Relaxed structures: Im-3m K(110) on C2/c ZnSiO3(010)

5 cells of K(110) on 2 of ZnSiO3(010), with [001] along [001]; the film is strained by +1.1% and −4.7% in the plane and +0.4% along its normal. The learned potential PET-MAD placed the film on the substrate, for up to three pairs of terminations. DFT then relaxed up to 6 Å on each side of the interface, with the rest of the substrate held and the rest of the film rigid, and the same atoms of each slab alone.

The interface (20 K, 96 O, 32 Si and 32 Zn atoms), relaxed in r2SCAN+rVV10:
180
Lattice="5.2836 0 0 -1.6882 18.1342 0 0 0 44.8" pbc="T T F"
O 0.032 1.185 7.195
O 4.405 7.885 7.19
O 1.829 10.253 7.195
O 0.92 16.952 7.19
Zn 3.961 0.002 7.287
Zn 0.475 9.069 7.287
Si 0.563 1.853 8.556
O 0.655 3.476 8.578
O 3.787 5.59 8.575
Si 3.883 7.212 8.553
Si 2.361 10.921 8.556
O 2.452 12.543 8.578
O 0.301 14.657 8.575
Si 0.397 16.279 8.553
Zn 2.222 4.532 8.738
Zn -1.264 13.599 8.738
O 2.085 1.325 8.994
O 2.366 7.745 9
O 3.883 10.392 8.994
O -1.12 16.812 9
O 4.735 1.358 9.692
O -0.285 7.707 9.683
O 1.249 10.425 9.692
O 1.513 16.774 9.683
Si 3.213 1.775 10.116
Si 1.234 7.292 10.116
Si -0.273 10.842 10.116
Si 3.032 16.359 10.116
O 3.198 3.403 10.185
Zn -0.42 4.534 10.167
O 1.245 5.663 10.184
O -0.288 12.47 10.185
Zn 1.378 13.601 10.167
O 3.042 14.73 10.184
O 2.867 1.077 11.523
O 1.573 7.989 11.525
O -0.619 10.144 11.523
O 3.371 17.056 11.525
Zn 2.221 4.533 11.626
Zn -1.265 13.6 11.626
Zn 1.321 0 11.729
O 0.663 3.448 11.704
O 3.776 5.62 11.703
Zn 3.119 9.067 11.729
O 2.461 12.515 11.704
O 0.29 14.688 11.703
Zn 3.963 0 12.947
Zn 0.477 9.067 12.947
O 0.345 1.119 13.122
Si 0.351 2.751 13.119
Si 4.089 6.316 13.119
O 4.094 7.948 13.122
O 2.143 10.187 13.122
Si 2.149 11.818 13.119
Si 0.603 15.383 13.119
O 0.608 17.015 13.122
O 4.168 3.244 13.638
O 0.272 5.824 13.638
O 0.682 12.311 13.638
O 2.069 14.891 13.638
O 1.526 3.244 14.148
O 2.913 5.824 14.148
O 3.324 12.311 14.148
O -0.572 14.891 14.148
O 2.987 1.119 14.664
Si 2.993 2.751 14.667
Si 1.447 6.316 14.667
O 1.452 7.948 14.664
O -0.499 10.187 14.664
Si -0.493 11.818 14.667
Si 3.244 15.383 14.667
O 3.25 17.015 14.664
Zn 1.321 0 14.839
Zn 3.119 9.067 14.839
Zn 3.963 0 16.048
Zn 0.477 9.067 16.048
O 3.302 3.431 16.097
O 1.138 5.636 16.097
O -0.184 12.498 16.097
O 2.936 14.704 16.097
O 0.239 1.103 16.243
O 4.2 7.964 16.243
O 2.037 10.17 16.243
O 0.715 17.031 16.243
Zn -0.422 4.534 16.292
Zn 1.376 13.601 16.292
Zn 2.22 4.534 17.501
Zn -1.266 13.601 17.501
Si 0.548 1.783 17.674
O 0.553 3.414 17.676
O 3.886 5.653 17.676
Si 3.892 7.284 17.674
Si 2.346 10.85 17.674
O 2.351 12.481 17.676
O 0.4 14.72 17.676
Si 0.406 16.352 17.674
O 2.015 1.29 18.192
O 2.425 7.777 18.192
O 3.812 10.357 18.192
O -1.061 16.844 18.192
O 4.657 1.29 18.702
O -0.217 7.777 18.702
O 1.17 10.357 18.702
O 1.581 16.844 18.702
Si 3.19 1.783 19.221
O 3.195 3.414 19.218
O 1.244 5.653 19.218
Si 1.25 7.284 19.221
Si -0.296 10.85 19.221
O -0.291 12.481 19.218
O 3.042 14.72 19.218
Si 3.047 16.352 19.221
Zn -0.422 4.534 19.393
Zn 1.376 13.601 19.393
O 2.877 1.098 20.638
Zn 2.23 4.514 20.642
O 1.565 7.971 20.639
O -0.608 10.159 20.64
Zn 3.988 13.612 20.608
O 3.37 17.013 20.65
Zn 3.134 9.041 20.671
Zn 1.314 0.02 20.893
O 0.611 3.568 20.896
O 3.808 5.539 20.946
O 2.408 12.573 20.854
O 0.303 14.588 20.86
Zn 3.993 0.03 22.114
O 0.296 1.187 22.109
O 4.108 7.913 22.125
Zn 0.479 9.078 22.073
O 2.149 10.225 22.077
O 0.643 16.929 22.177
Si 0.304 2.782 22.279
Si 4.105 6.285 22.343
Si 2.146 11.844 22.258
Si 0.642 15.305 22.256
O 2.152 14.903 22.736
O 4.155 3.225 22.946
O 0.269 5.927 23.019
O 0.74 12.221 22.995
O 1.496 3.208 23.329
O 3.355 12.241 23.284
O -0.534 14.868 23.338
O 2.913 5.95 23.409
Zn 3.126 9.099 23.475
O 2.927 0.984 23.643
O 1.504 8.18 23.7
O 3.396 17.116 23.735
O -0.562 10.049 23.76
Si 3.285 15.493 23.779
Si 2.928 2.599 23.885
Si 1.489 6.564 23.924
Si -0.515 11.682 23.925
Zn 0.02 17.65 24.016
O 2.809 15.026 25.26
O 3.132 2.94 25.419
O -0.398 12.124 25.442
O 1.262 6.293 25.486
K 0.244 3.981 25.57
Zn 1.266 16.201 25.636
K 2.148 12.487 25.671
K 4.423 0.714 25.919
K 0.163 8.832 26.036
Zn 2.594 6.421 26.94
K -0.778 14.22 26.973
K 4.516 5.007 29.566
K 2.338 8.36 29.966
K 1.725 1.384 30.067
K 2.279 15.835 30.227
K -0.243 11.878 30.282
K 4.355 1.228 33.894
K 1.904 4.855 33.894
K -0.548 8.482 33.894
K 2.285 12.109 33.894
K -0.166 15.736 33.894
K 1.714 1.227 37.655
K 4.547 4.854 37.655
K 2.096 8.481 37.655
K -0.356 12.108 37.655
K 2.477 15.735 37.655

The slab of C2/c ZnSiO3(010) alone (96 O, 32 Si and 32 Zn atoms), relaxed in r2SCAN+rVV10:
160
Lattice="5.2836 0 0 -1.6882 18.1342 0 0 0 32" pbc="T T F"
O 0.032 1.185 7.026
O 4.405 7.885 7.021
O 1.829 10.253 7.026
O 0.92 16.952 7.021
Zn 3.961 0.002 7.118
Zn 0.475 9.069 7.118
Si 0.563 1.853 8.387
O 0.655 3.476 8.409
O 3.787 5.59 8.405
Si 3.883 7.212 8.384
Si 2.361 10.921 8.387
O 2.452 12.543 8.409
O 0.301 14.657 8.405
Si 0.397 16.279 8.384
Zn 2.222 4.532 8.569
Zn -1.264 13.599 8.569
O 2.085 1.325 8.825
O 2.366 7.745 8.831
O 3.883 10.392 8.825
O -1.12 16.812 8.831
O 4.735 1.358 9.522
O -0.285 7.707 9.514
O 1.249 10.425 9.522
O 1.513 16.774 9.514
Si 3.213 1.775 9.947
Si 1.234 7.292 9.947
Si -0.273 10.842 9.947
Si 3.032 16.359 9.947
O 3.198 3.403 10.016
Zn -0.42 4.534 9.998
O 1.245 5.663 10.015
O -0.288 12.47 10.016
Zn 1.378 13.601 9.998
O 3.042 14.73 10.015
O 2.867 1.077 11.354
O 1.573 7.989 11.356
O -0.619 10.144 11.354
O 3.371 17.056 11.356
O 0.663 3.448 11.535
Zn 2.221 4.533 11.456
O 3.776 5.62 11.534
O 2.461 12.515 11.535
Zn -1.265 13.6 11.456
O 0.29 14.688 11.534
Zn 1.321 0 11.559
Zn 3.119 9.067 11.559
Zn 3.963 0 12.777
Zn 0.477 9.067 12.777
O 0.345 1.119 12.952
Si 0.351 2.751 12.95
Si 4.089 6.316 12.95
O 4.094 7.948 12.952
O 2.143 10.187 12.952
Si 2.149 11.818 12.95
Si 0.603 15.383 12.95
O 0.608 17.015 12.952
O 4.168 3.244 13.469
O 0.272 5.824 13.469
O 0.682 12.311 13.469
O 2.069 14.891 13.469
O 1.526 3.244 13.979
O 2.913 5.824 13.979
O 3.324 12.311 13.979
O -0.572 14.891 13.979
O 2.987 1.119 14.495
Si 2.993 2.751 14.497
Si 1.447 6.316 14.497
O 1.452 7.948 14.495
O -0.499 10.187 14.495
Si -0.493 11.818 14.497
Si 3.244 15.383 14.497
O 3.25 17.015 14.495
Zn 1.321 0 14.67
Zn 3.119 9.067 14.67
Zn 3.963 0 15.879
O 3.302 3.431 15.928
O 1.138 5.636 15.928
Zn 0.477 9.067 15.879
O -0.184 12.498 15.928
O 2.936 14.704 15.928
O 0.239 1.103 16.074
Zn -0.422 4.534 16.123
O 4.2 7.964 16.074
O 2.037 10.17 16.074
Zn 1.376 13.601 16.123
O 0.715 17.031 16.074
Zn 2.22 4.534 17.332
Zn -1.266 13.601 17.332
Si 0.548 1.783 17.504
O 0.553 3.414 17.507
O 3.886 5.653 17.507
Si 3.892 7.284 17.504
Si 2.346 10.85 17.504
O 2.351 12.481 17.507
O 0.4 14.72 17.507
Si 0.406 16.352 17.504
O 2.015 1.29 18.023
O 2.425 7.777 18.023
O 3.812 10.357 18.023
O -1.061 16.844 18.023
O 4.657 1.29 18.533
O -0.217 7.777 18.533
O 1.17 10.357 18.533
O 1.581 16.844 18.533
O 3.195 3.414 19.049
O 1.244 5.653 19.049
O -0.291 12.481 19.049
O 3.042 14.72 19.049
Si 3.19 1.783 19.052
Si 1.25 7.284 19.052
Si -0.296 10.85 19.052
Si 3.047 16.352 19.052
Zn -0.422 4.534 19.224
Zn 1.376 13.601 19.224
Zn 2.22 4.533 20.439
Zn -1.266 13.601 20.439
O 2.877 1.087 20.47
O 1.563 7.98 20.47
O -0.609 10.154 20.47
O 3.361 17.047 20.47
Zn 1.322 -0.001 20.551
Zn 3.119 9.066 20.551
O 0.672 3.458 20.65
O 3.768 5.607 20.651
O 2.47 12.525 20.65
O 0.282 14.675 20.651
Zn 3.963 -0.001 22.002
O 0.345 1.129 21.994
O 4.096 7.936 21.994
Zn 0.477 9.066 22.002
O 2.142 10.196 21.994
O 0.61 17.004 21.994
Si 0.33 2.759 22.057
Si 4.111 6.307 22.057
Si 2.128 11.826 22.057
Si 0.625 15.374 22.057
O 4.091 3.172 22.486
O 0.351 5.893 22.484
O 0.605 12.239 22.486
O 2.149 14.96 22.484
O 1.46 3.211 23.179
O 2.982 5.854 23.179
O 3.258 12.278 23.179
O -0.504 14.922 23.179
Zn 1.322 -0.001 23.438
Zn 3.119 9.066 23.438
O 2.887 1.056 23.597
Si 2.978 2.677 23.621
Si 1.463 6.388 23.621
O 1.554 8.009 23.597
O -0.599 10.123 23.597
Si -0.507 11.744 23.621
Si 3.26 15.455 23.621
O 3.352 17.076 23.597
Zn -0.421 4.532 24.886
Zn 1.377 13.599 24.886
O 3.512 3.349 24.982
O 0.929 5.716 24.981
O 0.026 12.416 24.982
O 2.727 14.783 24.981

The strained slab of Im-3m K(110) alone (20 K atoms), relaxed in r2SCAN+rVV10:
20
Lattice="5.2836 0 0 -1.6882 18.1342 0 0 0 25.6" pbc="T T F"
K 4.391 1.408 7.166
K 1.933 5.025 7.168
K -0.5 8.653 7.171
K 2.336 12.302 7.203
K -0.137 15.929 7.191
K 1.737 1.022 10.937
K 4.561 4.649 10.931
K 2.13 8.277 10.943
K -0.334 11.901 10.947
K 2.513 15.536 10.945
K 4.375 1.012 14.673
K 1.923 4.639 14.673
K -0.528 8.265 14.673
K 2.305 11.892 14.673
K -0.146 15.519 14.673
K 1.734 1.01 18.434
K 4.566 4.637 18.434
K 2.115 8.264 18.434
K -0.336 11.891 18.434
K 2.497 15.518 18.434
